Relaxed structures from a DFT study of a regular Ga-O bond near the interface of amorphous Al2O3 on amorphous In3GaZn2O8

They can include metastable forms and reference structures, such as a clean host or a free molecule. Learned potentials proposed many of the starting structures, and made any amorphous part.

A reaction's end (Al52FGa10HIn30O158Zn20), relaxed in r2SCAN:
272
Lattice="11 0 0 0 11 0 0 0 26.1985" pbc="T T T"
O 7.541 9.476 0.244
O 0.339 10.069 0.208
In 8.238 3.523 0.405
In 2.557 3.746 0.646
O 5.543 7.165 0.628
Zn 6.946 0.241 0.816
Zn 3.607 0.338 0.781
O 9.226 5.187 1.012
Ga 5.732 5.274 1.052
In 3.467 7.456 1.106
In 9.396 9.109 1.083
O 5.978 3.193 1.152
O 1.316 7.733 1.16
O 3.854 5.22 1.418
In 0.092 6.028 1.427
Zn 0.048 2.422 1.628
O 9.181 2.242 1.712
O 3.276 9.672 1.741
O 3.295 2.038 1.912
Zn 1.341 9.719 1.958
O 1.039 3.981 2.271
O 5.85 0.114 2.427
O 9.448 7.494 2.412
O 0.866 0.791 2.559
O 8.852 10.525 2.564
Zn 8.459 5.734 2.72
In 5.335 2.123 2.795
O 6.527 5.635 2.758
O 3.932 7.263 3.169
Zn 4.127 5.192 3.422
Ga 10.325 0.094 3.503
Ga 2.34 1.544 3.47
Zn 8.869 2.735 3.536
O 0.572 6.514 3.619
O 0.245 9.442 3.63
In 4.282 9.455 3.576
O 7.163 1.971 3.94
O 9.443 4.51 4.016
Ga 10.196 7.738 4.124
In 7.264 10.701 4.146
O 4.715 3.53 4.201
O 6.156 8.921 4.202
O 3.545 0.372 4.273
In 0.651 4.436 4.319
Zn 2.313 7.126 4.302
O 10.05 1.508 4.597
In 6.417 6.888 4.581
O 2.659 5.292 4.826
O 1.775 2.584 4.882
O 8.544 7.132 5.013
O 2.948 8.723 5.228
Zn 1.182 9.498 5.374
In 6.314 2.884 5.627
O 8.848 10.163 5.56
O 6.852 5.002 5.69
O 10.851 8.104 5.902
Zn 4.303 0.508 6.047
O 6.332 0.485 5.971
In 8.964 4.998 6.064
In 3.146 3.902 6.2
O 0.117 4.849 6.31
O 5.148 6.932 6.274
In 9.174 1.042 6.463
Zn 1.182 1.595 6.513
O 4.515 2.383 6.608
O 8.139 2.953 6.73
In 8.881 8.415 6.847
O 1.171 10.664 6.861
Zn 0.393 6.573 7.071
In 3.888 8.264 7.135
Zn 5.864 5.487 7.329
O 10.617 2.01 7.497
O 4.288 10.311 7.614
O 2.13 2.839 7.729
O 9.369 6.435 7.653
O 1.791 7.76 7.87
O 7.159 8.726 7.979
In 6.431 10.753 7.984
O 4.174 4.726 8.084
Ga 0.935 9.468 8.211
O 8.365 0.533 8.354
In 4.003 2.554 8.7
In 7.807 2.777 8.83
O 10.18 9.156 8.793
O 5.961 1.723 8.877
O 6.837 4.827 8.919
In 0.39 3.038 9.082
Zn 8.644 5.61 9.252
O 4.365 8.041 9.252
O 9.462 3.871 9.689
Zn 2.292 7.505 9.821
O 1.818 9.656 9.831
In 6.565 8.169 9.92
In 3.954 10.125 9.879
O 3.25 1.097 10.012
In 9.278 0.061 10.146
In 4.833 5.203 10.068
O 6.08 10.217 10.165
Ga 10.167 8.049 10.345
O 10.845 1.357 10.352
O 1.84 3.745 10.382
O 8.508 7.203 10.415
Zn 1.47 0.427 10.642
O 0.54 6.899 10.61
O 4.634 3.245 10.712
O 7.992 1.681 10.821
Zn 5.997 1.641 10.862
O 3.213 6.313 11.071
O 6.017 6.506 11.17
Ga 2.988 2.724 11.545
O 9.862 9.516 11.516
In 9.263 2.952 11.821
In 1.446 5.306 11.848
O 3.724 9.565 12.016
Zn 7.877 6.364 12.142
O 2.039 1.281 12.293
In 4.476 7.505 12.306
O 10.848 4.027 12.425
O 5.483 1.242 12.632
O 7.958 4.505 12.6
O 6.236 8.597 12.684
O 2.906 4.048 12.84
Zn 5.506 10.367 12.803
O 9.984 1.419 13.283
Ga 9.927 8.951 13.296
O 8.694 7.556 13.488
Ga 0.807 1.424 13.602
O 0.631 8.362 13.7
In 2.449 9.537 13.666
O 0.945 5.647 14.038
O 3.391 7.578 14.014
Ga 5.96 2.054 14.168
Al 10.966 4.221 14.154
O 5.694 3.883 14.254
Al 7.556 4.217 14.297
F 3.569 0.728 14.406
Zn 3.851 4.459 14.355
O 7.724 2.427 14.557
In 7.134 8.521 14.575
O 1.105 10.895 14.589
O 0.92 2.864 14.74
O 6.351 10.477 14.698
O 9.362 9.896 14.815
Al 0.761 7.094 14.935
O 9.449 4.511 15.027
H 4.105 0.969 15.2
In 9.171 1.055 15.214
O 7.277 5.706 15.355
O 10.21 7.261 15.847
O 2.972 9.376 15.757
O 5.223 1.555 15.946
O 4.035 5.762 15.88
Al 3.611 7.644 15.854
O 5.602 7.688 15.936
Al 8.969 5.983 15.951
O 1.908 6.884 16.232
Al 6.19 0.051 16.329
O 3.001 3.514 16.29
Al 9.74 8.952 16.312
Al 1.724 10.524 16.255
Al 5.755 5.86 16.375
Al 1.216 2.634 16.502
O 8.061 8.447 16.631
O 10.383 2.058 16.703
Al 2.36 5.191 16.682
O 7.856 0.392 16.82
O 2.042 1.127 16.877
Al 4.529 2.898 16.986
O 0.636 4.314 17.034
O 0.229 9.732 16.977
O 5.729 4.189 17.219
Al 9.77 3.588 17.391
O 5.477 9.85 17.399
O 8.883 5.174 17.529
Al 6.51 8.268 17.491
O 8.027 2.899 17.831
O 3.843 7.757 17.865
O 6.599 6.411 17.964
Al 7.257 4.477 18.112
Al 4.06 9.414 18.349
O 2.566 10.268 18.263
Al 7.912 1.248 18.365
O 2.539 5.306 18.441
O 4.19 2.042 18.463
Al 2.523 1.134 18.724
Al 0.815 9.635 18.705
O 1.418 2.582 18.809
Al 2.687 6.969 18.943
Al 1.094 4.385 19.082
O 6.45 0.628 19.162
O 10.186 3.511 19.186
O 1.306 8.008 19.167
O 6.799 8.562 19.246
O 10.135 9.113 19.314
O 9.309 0.914 19.396
O 0.025 5.771 19.454
O 0.758 0.228 19.584
Al 10.871 1.873 19.553
Al 7.19 6.833 19.694
O 7.479 4.766 19.87
Al 10.642 7.456 19.921
Al 5.056 1.573 19.979
Al 9.416 5.057 19.958
O 8.902 6.828 20.037
O 4.507 9.389 20.144
Al 6.353 10.019 20.288
Al 9.458 10.381 20.287
O 3.327 0.916 20.418
O 3.404 6.806 20.546
O 1.819 4.333 20.902
O 5.905 6.421 20.871
O 5.894 2.864 20.971
O 7.941 10.235 21.076
O 0.415 1.932 21.292
Al 6.112 4.667 21.319
Al 4.796 7.796 21.295
O 5.546 0.395 21.388
Al 0.924 0.217 21.489
Al 3.765 10.51 21.488
O 9.814 4.655 21.639
Al 2.918 5.523 21.644
O 0.119 7.45 21.637
O 2.047 9.847 21.556
O 10.378 10.438 21.768
O 6.136 8.811 21.975
Al 1.354 3.122 22.097
O 4.339 4.601 22.207
Al 6.483 1.703 22.308
Al 1.67 8.176 22.398
Al 0.084 5.775 22.535
O 3.594 8.288 22.587
O 8.146 2.301 22.694
Al 7.522 9.592 22.663
O 7.155 4.87 22.83
O 1.861 6.323 22.81
O 2.743 2.434 23.012
Al 8.79 4.102 22.978
O 0.618 4.068 23.343
O 3.956 10.929 23.301
O 0.998 0.441 23.45
Al 4.12 3.425 23.518
O 8.939 8.908 23.485
Al 10.409 10.004 23.455
O 6.999 0.096 23.573
O 5.563 2.408 23.69
O 9.788 5.895 23.781
Al 2.633 0.882 23.893
O 0.711 8.819 23.869
O 4.959 6.431 24.094
Al 6.511 5.765 24.239
Al 4.102 7.904 24.216
Al 8.52 1.512 24.267
Al 9.203 7.384 24.431
Al 5.384 10.8 24.357
O 9.806 0.329 24.586
O 9.316 3.363 24.604
O 5.344 9.096 24.823
O 7.509 7.116 24.851
Al 0.044 3.86 24.973
O 3.983 3.396 25.302
Al 0.514 0.613 25.369
O 2.778 8.045 25.351
O 2.333 0.63 25.571
Al 5.66 2.588 25.595
O 6.563 4.607 25.578
Al 0.985 8.409 25.63
O 7.436 1.788 25.659
O 5.165 0.766 25.833
O 10.227 7.773 25.806
Al 6.509 8.215 25.836
O 0.438 2.34 25.865
O 0.997 4.963 25.973

A reaction's end (Al52FGa10HIn30O158Zn20), relaxed in r2SCAN:
272
Lattice="11 0 0 0 11 0 0 0 26.1985" pbc="T T T"
O 0.334 10.07 0.211
O 7.534 9.469 0.257
In 8.241 3.512 0.394
In 2.553 3.746 0.645
O 5.542 7.159 0.632
Zn 6.924 0.233 0.811
Zn 3.595 0.344 0.782
O 9.234 5.176 1.002
Ga 5.731 5.268 1.047
In 3.468 7.455 1.104
In 9.394 9.111 1.089
O 5.973 3.191 1.154
O 1.318 7.734 1.163
O 3.854 5.217 1.421
In 0.094 6.031 1.423
Zn 0.047 2.423 1.627
O 9.179 2.243 1.717
O 3.278 9.675 1.739
O 3.296 2.042 1.92
Zn 1.343 9.725 1.952
O 1.043 3.978 2.275
O 5.848 0.117 2.434
O 9.453 7.488 2.413
O 0.869 0.796 2.567
O 8.861 10.528 2.573
Zn 8.469 5.723 2.707
In 5.336 2.127 2.8
O 6.538 5.63 2.75
O 3.947 7.266 3.165
Zn 4.134 5.193 3.421
Ga 10.332 0.099 3.513
Ga 2.342 1.547 3.476
Zn 8.877 2.743 3.537
O 0.586 6.516 3.621
O 0.248 9.442 3.622
In 4.301 9.463 3.564
O 7.172 1.975 3.939
O 9.458 4.517 4.014
Ga 10.209 7.739 4.122
In 7.278 10.707 4.142
O 4.723 3.534 4.21
O 6.177 8.925 4.183
O 3.547 0.371 4.276
In 0.665 4.44 4.319
Zn 2.329 7.128 4.296
O 10.065 1.521 4.603
In 6.439 6.895 4.554
O 2.668 5.295 4.829
O 1.788 2.587 4.896
O 8.561 7.142 5.017
O 2.972 8.724 5.223
Zn 1.208 9.5 5.344
In 6.333 2.886 5.628
O 8.867 10.175 5.559
O 6.877 5 5.666
O 10.875 8.11 5.902
Zn 4.308 0.505 6.046
O 6.337 0.482 5.962
In 8.981 5.011 6.06
In 3.166 3.901 6.199
O 5.183 6.95 6.247
O 0.133 4.839 6.317
In 9.204 1.051 6.469
Zn 1.205 1.603 6.531
O 4.534 2.378 6.608
O 8.166 2.957 6.732
In 8.901 8.424 6.842
O 1.189 10.67 6.825
Zn 0.416 6.571 7.063
In 3.913 8.263 7.124
Zn 5.898 5.508 7.295
O 10.649 1.965 7.558
O 9.398 6.446 7.649
O 4.298 10.318 7.624
O 2.162 2.833 7.758
O 1.813 7.759 7.867
O 4.202 4.744 8.037
O 7.186 8.735 7.98
In 6.46 10.758 7.965
Ga 0.952 9.467 8.167
O 8.395 0.534 8.354
In 4.055 2.571 8.697
In 7.825 2.797 8.832
O 10.208 9.177 8.792
O 5.996 1.726 8.87
O 6.87 4.859 8.891
In 0.409 3.053 9.105
Zn 8.673 5.631 9.249
O 4.413 8.011 9.223
O 9.482 3.883 9.697
Zn 2.313 7.526 9.825
O 1.847 9.702 9.768
In 6.602 8.211 9.933
In 3.981 10.106 9.869
In 4.87 5.287 10.002
In 9.366 0.088 10.123
O 3.327 1.143 10.115
O 6.091 10.258 10.133
Ga 10.194 8.073 10.349
O 10.944 1.369 10.428
O 1.855 3.766 10.399
O 8.539 7.226 10.41
Zn 1.559 0.453 10.609
O 4.708 3.33 10.649
O 0.564 6.922 10.617
Zn 6.058 1.515 10.842
O 8.046 1.673 10.796
O 3.226 6.305 11.049
O 6.05 6.55 11.166
Ga 3.105 2.852 11.492
O 9.901 9.541 11.516
In 9.223 2.976 11.855
In 1.443 5.33 11.865
O 3.606 9.455 11.909
Zn 7.888 6.386 12.135
In 4.478 7.5 12.297
O 2.148 1.356 12.421
O 10.864 3.989 12.424
O 5.451 1.318 12.602
O 7.95 4.535 12.594
O 6.154 8.682 12.704
O 2.923 4.08 12.846
Zn 5.347 10.426 12.947
H 2.881 0.92 12.983
O 9.941 1.403 13.279
Ga 9.912 8.975 13.3
O 8.655 7.603 13.464
Ga 0.718 1.416 13.664
O 0.596 8.339 13.721
In 2.442 9.423 13.688
F 3.676 0.184 13.979
O 0.914 5.655 14.017
O 3.406 7.514 14.025
Ga 5.889 2.061 14.202
O 5.672 3.913 14.241
Al 10.945 4.226 14.153
Al 7.515 4.228 14.284
Zn 3.848 4.51 14.375
O 7.694 2.439 14.497
In 7.1 8.548 14.571
O 1.118 10.89 14.57
O 0.909 2.875 14.742
O 6.412 10.524 14.702
O 9.366 9.911 14.822
O 9.429 4.523 15.009
Al 0.722 7.075 14.96
In 9.073 1.05 15.226
O 7.257 5.709 15.358
O 2.898 9.299 15.793
O 5.27 1.61 15.949
O 4.021 5.754 15.924
O 10.173 7.256 15.855
Al 3.588 7.612 15.883
O 5.582 7.688 15.943
Al 8.942 5.971 15.962
O 1.877 6.838 16.239
Al 1.71 10.514 16.247
Al 6.126 0.087 16.321
O 2.974 3.506 16.3
Al 9.717 8.957 16.317
Al 5.746 5.86 16.395
Al 1.193 2.628 16.512
O 8.038 8.457 16.624
O 10.347 2.057 16.679
Al 2.345 5.166 16.712
O 7.815 0.377 16.841
O 2.005 1.115 16.876
Al 4.518 2.874 16.966
O 0.209 9.73 16.978
O 0.611 4.3 17.053
O 5.705 4.191 17.237
Al 9.747 3.569 17.409
O 5.443 9.856 17.391
O 8.861 5.155 17.534
Al 6.493 8.286 17.486
O 8.008 2.885 17.846
O 3.824 7.744 17.883
O 6.593 6.419 17.969
Al 7.234 4.46 18.122
Al 4.037 9.408 18.35
O 2.546 10.268 18.277
Al 7.883 1.235 18.376
O 4.168 2.03 18.458
O 2.515 5.294 18.466
Al 2.51 1.129 18.717
Al 0.795 9.628 18.703
O 1.393 2.567 18.818
Al 2.666 6.96 18.957
Al 1.067 4.372 19.096
O 6.425 0.621 19.18
O 10.166 3.499 19.202
O 1.285 8.001 19.171
O 6.782 8.571 19.245
O 10.113 9.102 19.315
O 9.286 0.907 19.404
O 0.001 5.761 19.465
O 0.726 0.212 19.598
Al 10.85 1.86 19.568
Al 7.172 6.841 19.69
O 7.462 4.756 19.878
Al 10.623 7.448 19.926
Al 5.029 1.569 19.978
Al 9.393 5.051 19.971
O 8.881 6.823 20.047
O 4.491 9.386 20.15
Al 6.336 10.021 20.294
Al 9.445 10.373 20.291
O 3.307 0.912 20.423
O 3.385 6.803 20.559
O 1.801 4.324 20.912
O 5.889 6.422 20.869
O 5.87 2.863 20.969
O 7.927 10.229 21.082
O 0.398 1.921 21.305
Al 6.098 4.668 21.315
Al 4.78 7.795 21.296
O 5.526 0.393 21.402
Al 0.908 0.205 21.492
Al 3.748 10.507 21.492
O 0.108 7.441 21.642
O 2.034 9.84 21.567
O 9.794 4.65 21.652
Al 2.903 5.515 21.651
O 10.362 10.427 21.777
O 6.122 8.806 21.983
Al 1.342 3.111 22.105
O 4.326 4.598 22.213
Al 6.461 1.707 22.298
Al 1.66 8.166 22.402
Al 0.073 5.766 22.543
O 3.583 8.282 22.594
O 8.127 2.285 22.69
Al 7.514 9.58 22.666
O 7.143 4.861 22.829
O 1.851 6.316 22.82
O 2.734 2.425 23.017
Al 8.768 4.071 22.975
O 0.61 4.06 23.347
O 3.941 10.919 23.311
O 0.983 0.432 23.461
Al 4.109 3.419 23.52
O 8.929 8.897 23.492
Al 10.399 9.994 23.461
O 7.001 0.087 23.588
O 5.552 2.399 23.692
O 9.801 5.892 23.805
Al 2.62 0.875 23.899
O 0.702 8.81 23.875
O 4.955 6.428 24.104
Al 6.507 5.758 24.239
Al 4.098 7.902 24.218
Al 8.48 1.469 24.258
Al 9.203 7.377 24.441
Al 5.374 10.795 24.357
O 9.789 0.316 24.591
O 9.299 3.357 24.6
O 5.342 9.092 24.827
O 7.507 7.106 24.857
Al 0.023 3.868 24.973
O 3.978 3.394 25.304
Al 0.496 0.617 25.369
O 2.775 8.047 25.355
O 2.318 0.642 25.579
Al 5.653 2.586 25.597
O 6.559 4.597 25.576
Al 0.982 8.409 25.634
O 7.423 1.778 25.663
O 5.154 0.762 25.835
O 10.223 7.774 25.819
Al 6.507 8.209 25.837
O 0.416 2.343 25.865
O 0.994 4.96 25.974

A reaction's end (Al52FGa10HIn30O158Zn20), relaxed in r2SCAN:
272
Lattice="11 0 0 0 11 0 0 0 26.1985" pbc="T T T"
O 7.544 9.478 0.248
O 0.338 10.064 0.212
In 8.229 3.528 0.419
O 5.54 7.162 0.625
In 2.557 3.739 0.654
Zn 6.96 0.245 0.822
Zn 3.609 0.333 0.79
O 9.231 5.186 1.011
Ga 5.729 5.274 1.055
In 3.466 7.45 1.104
In 9.402 9.109 1.076
O 5.979 3.193 1.157
O 1.318 7.731 1.162
O 3.853 5.215 1.421
In 0.095 6.028 1.429
Zn 0.045 2.417 1.633
O 9.179 2.239 1.709
O 3.28 9.663 1.738
O 3.297 2.034 1.918
Zn 1.346 9.718 1.959
O 1.044 3.966 2.275
O 5.849 0.111 2.425
O 9.45 7.496 2.404
O 8.853 10.531 2.549
O 0.865 0.783 2.554
Zn 8.466 5.735 2.72
In 5.333 2.121 2.798
O 6.535 5.631 2.753
O 3.934 7.252 3.165
Zn 4.119 5.186 3.425
Ga 10.323 0.088 3.501
Ga 2.333 1.539 3.47
Zn 8.868 2.738 3.532
O 0.569 6.501 3.611
O 0.244 9.437 3.624
In 4.284 9.443 3.573
O 7.166 1.975 3.928
O 9.451 4.508 4.009
Ga 10.201 7.733 4.112
In 7.264 10.692 4.12
O 4.716 3.53 4.203
O 6.158 8.906 4.199
O 3.53 0.355 4.261
In 0.652 4.421 4.321
Zn 2.308 7.114 4.286
O 10.063 1.514 4.583
In 6.417 6.872 4.572
O 2.649 5.283 4.827
O 1.777 2.572 4.89
O 8.549 7.119 4.997
O 2.938 8.71 5.208
Zn 1.182 9.498 5.366
O 8.861 10.159 5.521
In 6.314 2.867 5.627
O 6.863 4.987 5.684
O 6.318 0.476 5.92
O 10.859 8.094 5.89
Zn 4.284 0.496 6.032
In 8.967 4.995 6.056
In 3.155 3.9 6.203
O 5.117 6.876 6.235
O 0.115 4.832 6.312
In 9.193 1.038 6.441
Zn 1.191 1.589 6.53
O 4.506 2.365 6.595
O 8.156 2.941 6.709
In 8.894 8.408 6.814
O 1.183 10.654 6.861
Zn 0.394 6.56 7.063
In 3.885 8.23 7.098
Zn 5.871 5.471 7.322
O 10.621 1.974 7.527
O 9.38 6.438 7.644
O 4.303 10.265 7.563
O 2.134 2.842 7.734
O 1.791 7.746 7.859
O 7.146 8.668 7.902
In 6.444 10.704 7.898
O 4.19 4.702 8.08
Ga 0.953 9.46 8.211
O 8.371 0.467 8.293
In 4.015 2.526 8.699
O 5.996 1.711 8.78
In 7.835 2.79 8.804
O 10.191 9.166 8.795
O 6.858 4.821 8.906
In 0.41 3.051 9.081
Zn 8.661 5.617 9.247
O 4.387 8.006 9.205
O 9.49 3.888 9.676
Zn 2.281 7.492 9.805
In 6.562 8.119 9.843
O 1.822 9.619 9.842
In 3.967 10.06 9.844
O 3.283 1.008 9.916
In 9.365 0.055 10.055
In 4.821 5.167 10.072
O 6.103 10.184 10.081
O 10.906 1.356 10.35
O 1.842 3.8 10.374
O 8.503 7.213 10.406
Ga 10.159 8.064 10.354
Zn 1.542 0.446 10.627
O 0.523 6.907 10.61
Zn 6.088 1.34 10.665
O 8.077 1.667 10.724
O 4.613 3.206 10.71
O 3.208 6.329 11.049
O 6.017 6.49 11.137
O 9.865 9.534 11.513
Ga 2.975 2.834 11.58
In 9.274 2.949 11.798
In 1.412 5.354 11.853
O 3.759 9.538 12.015
Zn 7.861 6.394 12.147
O 2.079 1.351 12.268
In 4.483 7.445 12.323
O 5.744 1.081 12.445
O 10.879 3.982 12.421
O 8.009 4.524 12.6
O 6.24 8.51 12.733
O 2.901 4.175 12.84
Zn 5.518 10.284 12.86
O 10.011 1.462 13.33
Ga 9.906 8.988 13.296
O 8.705 7.574 13.502
Ga 0.852 1.48 13.598
O 0.614 8.426 13.749
In 2.466 9.497 13.654
Ga 5.843 2.207 13.82
O 0.844 5.699 14.011
O 3.38 7.563 14.023
O 5.694 4.013 14.109
Al 10.945 4.225 14.148
F 4.006 1.828 14.219
Al 7.545 4.234 14.287
Zn 3.799 4.353 14.442
O 7.577 2.42 14.525
In 7.129 8.501 14.618
O 1.325 10.991 14.579
O 6.253 10.43 14.748
O 0.957 2.916 14.751
O 9.371 9.944 14.823
Al 0.73 7.122 14.949
O 9.427 4.485 15.037
In 9.089 1.111 15.205
O 7.276 5.712 15.377
H 4.456 1.391 15.539
O 3.049 9.409 15.75
O 4.024 5.768 15.917
O 10.187 7.277 15.87
Al 3.619 7.647 15.865
Al 8.973 5.972 15.962
O 5.601 7.683 15.971
O 1.894 6.904 16.227
O 5.138 1.504 16.272
Al 9.745 8.987 16.316
Al 1.801 10.552 16.28
Al 6.167 0.025 16.369
O 2.997 3.545 16.354
Al 5.747 5.871 16.395
Al 1.206 2.651 16.514
O 10.369 2.077 16.683
Al 2.345 5.223 16.714
O 8.06 8.494 16.651
O 7.83 0.409 16.831
O 2.054 1.162 16.924
O 0.267 9.748 16.953
O 0.626 4.327 17.061
Al 4.479 2.96 17.157
O 5.723 4.208 17.249
Al 9.762 3.589 17.408
O 8.885 5.179 17.543
Al 6.524 8.269 17.526
O 5.492 9.822 17.457
O 8.014 2.906 17.838
O 3.822 7.756 17.885
O 6.611 6.418 17.988
Al 7.261 4.491 18.129
O 2.573 10.278 18.263
Al 7.881 1.259 18.382
Al 4.059 9.406 18.375
O 2.526 5.32 18.47
O 4.111 2.167 18.643
Al 0.812 9.642 18.695
Al 2.489 1.148 18.79
O 1.383 2.595 18.85
Al 2.681 6.978 18.979
Al 1.083 4.392 19.104
O 6.413 0.649 19.184
O 10.157 3.514 19.205
O 1.298 8.019 19.18
O 6.81 8.56 19.283
O 10.128 9.121 19.302
O 9.292 0.914 19.4
O 0.016 5.775 19.467
O 0.758 0.238 19.582
Al 10.844 1.883 19.58
Al 7.19 6.832 19.724
O 7.479 4.765 19.89
Al 10.636 7.462 19.93
Al 9.411 5.06 19.979
Al 5.025 1.574 20.059
O 8.9 6.831 20.063
O 4.503 9.375 20.166
Al 6.342 10.024 20.308
Al 9.446 10.38 20.291
O 3.289 0.873 20.485
O 3.401 6.807 20.577
O 1.807 4.34 20.927
O 5.901 6.411 20.89
O 5.903 2.855 21.02
O 7.934 10.25 21.09
O 0.401 1.928 21.313
Al 6.113 4.658 21.342
Al 4.805 7.788 21.317
O 5.537 0.383 21.422
Al 0.932 0.214 21.489
Al 3.745 10.455 21.533
O 0.116 7.442 21.646
O 2.019 9.817 21.561
O 9.817 4.651 21.654
Al 2.917 5.519 21.669
O 10.378 10.439 21.765
O 6.143 8.803 21.994
Al 1.345 3.119 22.113
O 4.335 4.593 22.224
Al 6.496 1.686 22.342
Al 1.66 8.171 22.409
Al 0.085 5.772 22.546
O 3.6 8.321 22.594
O 8.155 2.303 22.715
Al 7.524 9.596 22.677
O 7.158 4.872 22.846
O 1.864 6.331 22.831
O 2.736 2.433 23.027
Al 8.794 4.11 22.997
O 3.945 10.92 23.329
O 0.617 4.071 23.359
O 0.998 0.431 23.455
Al 4.12 3.415 23.531
O 8.944 8.914 23.492
Al 10.416 10.013 23.456
O 6.996 0.097 23.586
O 5.561 2.397 23.711
O 9.783 5.893 23.788
Al 2.628 0.883 23.907
O 0.706 8.817 23.877
O 4.961 6.447 24.076
Al 6.509 5.773 24.247
Al 4.104 7.918 24.221
Al 8.538 1.53 24.289
Al 9.204 7.387 24.433
Al 5.382 10.804 24.373
O 9.811 0.332 24.596
O 9.319 3.366 24.622
O 5.344 9.101 24.838
O 7.51 7.123 24.856
Al 0.045 3.862 24.989
O 3.982 3.394 25.312
Al 0.513 0.611 25.383
O 2.776 8.045 25.352
O 2.329 0.631 25.584
Al 5.658 2.583 25.607
O 6.558 4.614 25.584
Al 0.985 8.406 25.634
O 7.438 1.789 25.669
O 5.166 0.767 25.849
O 10.23 7.767 25.809
Al 6.51 8.218 25.844
O 0.441 2.34 25.872
O 1.003 4.964 25.982
